Relaxed surfaces of MoAlSi (Fdd2)

Miller indices refer to the conventional cell with roughly a = 4.7 Å, b = 8.7 Å, c = 8.2 Å. A slab's termination, or an adsorbate's site, needn't be the most stable one. Unless it was free, the lattice is the bulk crystal's, which may come from another functional.

A (010) slab (8 Al, 8 Mo and 8 Si atoms), relaxed in r2SCAN:
24
Lattice="4.7449 0 0 -2.3737 4.1084 0 0 0 29.8583" pbc="T T F"
Al 1.185 0.634 7.217
Si 1.205 3.409 7.272
Mo 3.521 1.984 7.363
Al 0.007 2.736 9.449
Mo 4.704 0.019 9.505
Si 2.306 1.389 9.45
Mo 2.399 0.01 11.656
Si 0.018 1.392 11.652
Al 2.444 2.716 11.659
Al 3.619 0.68 13.836
Mo 1.203 2.074 13.838
Si -1.181 3.451 13.84
Al 1.246 0.68 16.022
Mo -1.17 2.074 16.02
Si 1.191 3.451 16.018
Mo 0.027 0.01 18.202
Si 2.391 1.392 18.207
Al 0.072 2.716 18.199
Mo 2.332 0.019 20.353
Si -0.066 1.389 20.408
Al 2.379 2.736 20.409
Mo 1.148 1.984 22.495
Al 3.558 0.634 22.641
Si -1.167 3.409 22.586

A (111) slab (16 Al, 16 Mo and 16 Si atoms), relaxed in r2SCAN with the first 20 atoms held:
48
Lattice="4.9679 0 0 -2.2646 9.2155 0 0 0 29.4495" pbc="T T F"
Si 2.923 4.399 11.937
Si 1.79 9.007 11.937
Mo 0.439 3.773 12.254
Mo -0.694 8.381 12.254
Mo 2.923 1.94 13.184
Mo 1.79 6.548 13.184
Al 0.439 1.284 13.517
Al -0.694 5.892 13.517
Al 1.79 4.059 14.446
Al 0.658 8.667 14.446
Si -0.694 3.509 14.725
Si -1.826 8.117 14.725
Si 1.79 1.677 15.654
Si 0.658 6.285 15.654
Mo 4.274 1.05 15.972
Mo 3.142 5.658 15.972
Mo 0.658 3.825 16.901
Mo -0.474 8.433 16.901
Al 3.142 3.169 17.234
Al 2.01 7.777 17.234
Si 1.931 4.205 7.589
Si 0.146 2.368 8.322
Si -1.029 7.051 8.308
Mo 2.644 2.011 8.576
Mo 1.465 6.407 8.591
Mo -0.929 4.65 9.432
Mo 0.239 0.061 9.471
Al 0.456 8.656 9.672
Al 1.53 3.99 9.953
Al 4.044 2.173 10.733
Al 2.89 6.784 10.716
Si 1.567 1.595 11.003
Si 0.405 6.255 10.993
Al 0.667 1.345 18.152
Al -0.482 5.96 18.178
Si 3.142 0.768 18.425
Si 2.006 5.369 18.446
Si -0.408 3.571 19.336
Si -1.574 8.176 19.398
Mo 2.046 2.918 19.715
Mo 0.906 7.557 19.71
Mo 4.456 1.124 20.497
Mo 3.351 5.7 20.584
Al 0.899 5.048 21.039
Al 1.984 0.5 21.089
Al 3.786 3.315 21.759
Al 2.292 8.027 21.908
Si -0.187 7.177 22.097

A (113) slab (10 Al, 10 Mo and 10 Si atoms), relaxed in r2SCAN with the first 12 atoms held:
30
Lattice="4.9679 0 0 1.571 7.4817 0 0 0 24.3673" pbc="T T F"
Si 2.703 0.485 10.152
Mo 1.571 2.969 10.166
Al 5.407 5.435 10.209
Mo 4.055 1.84 11.883
Al 2.923 4.306 11.926
Si 1.79 6.838 11.869
Si 5.407 3.968 12.441
Al 1.571 1.436 12.498
Mo 4.274 6.452 12.456
Al 4.055 0.307 14.216
Si 2.923 2.839 14.158
Mo 1.79 5.323 14.173
Al 4.03 4.746 7.339
Si 2.903 7.387 7.41
Mo 5.274 2.337 7.504
Al 2.799 2.016 7.806
Si 1.493 4.537 7.904
Mo 5.385 6.988 7.949
Si 4.056 3.331 9.607
Mo 2.919 5.82 9.583
Al 0.218 0.81 9.682
Si 3.118 7.43 14.712
Mo 5.413 2.469 14.757
Al 4.292 4.96 14.812
Mo 2.896 1.261 16.362
Si 5.698 6.408 16.462
Al 1.674 3.847 16.594
Si 4.091 3.424 16.918
Mo 3.197 6.018 16.925
Al 0.433 1.051 17.14

A (110) slab (10 Al, 10 Mo and 10 Si atoms), relaxed in r2SCAN:
30
Lattice="4.9679 0 0 0 8.2191 0 0 0 22.9161" pbc="T T F"
Al 4.941 5.405 7.134
Al 2.263 3.672 7.192
Si 2.297 0.59 7.317
Si 4.847 2.491 7.326
Mo 2.475 6.281 7.42
Mo 4.821 8.148 7.353
Mo 3.786 4.06 9.311
Al 3.814 1.264 9.372
Mo 1.363 2.133 9.35
Si 1.289 4.884 9.358
Si 3.805 6.85 9.414
Al 1.308 7.531 9.396
Mo 2.703 0.003 11.458
Si 0.219 0.763 11.458
Si 2.703 2.72 11.458
Al 0.219 3.428 11.458
Al 2.703 5.377 11.458
Mo 0.219 6.18 11.458
Al 1.593 1.264 13.544
Si 1.602 6.85 13.502
Al 4.099 7.531 13.52
Mo 4.044 2.133 13.566
Mo 1.621 4.06 13.605
Si 4.117 4.884 13.558
Mo 2.932 6.281 15.496
Si 3.11 0.59 15.599
Si 0.56 2.491 15.59
Mo 0.585 8.148 15.563
Al 3.144 3.672 15.724
Al 0.466 5.405 15.782
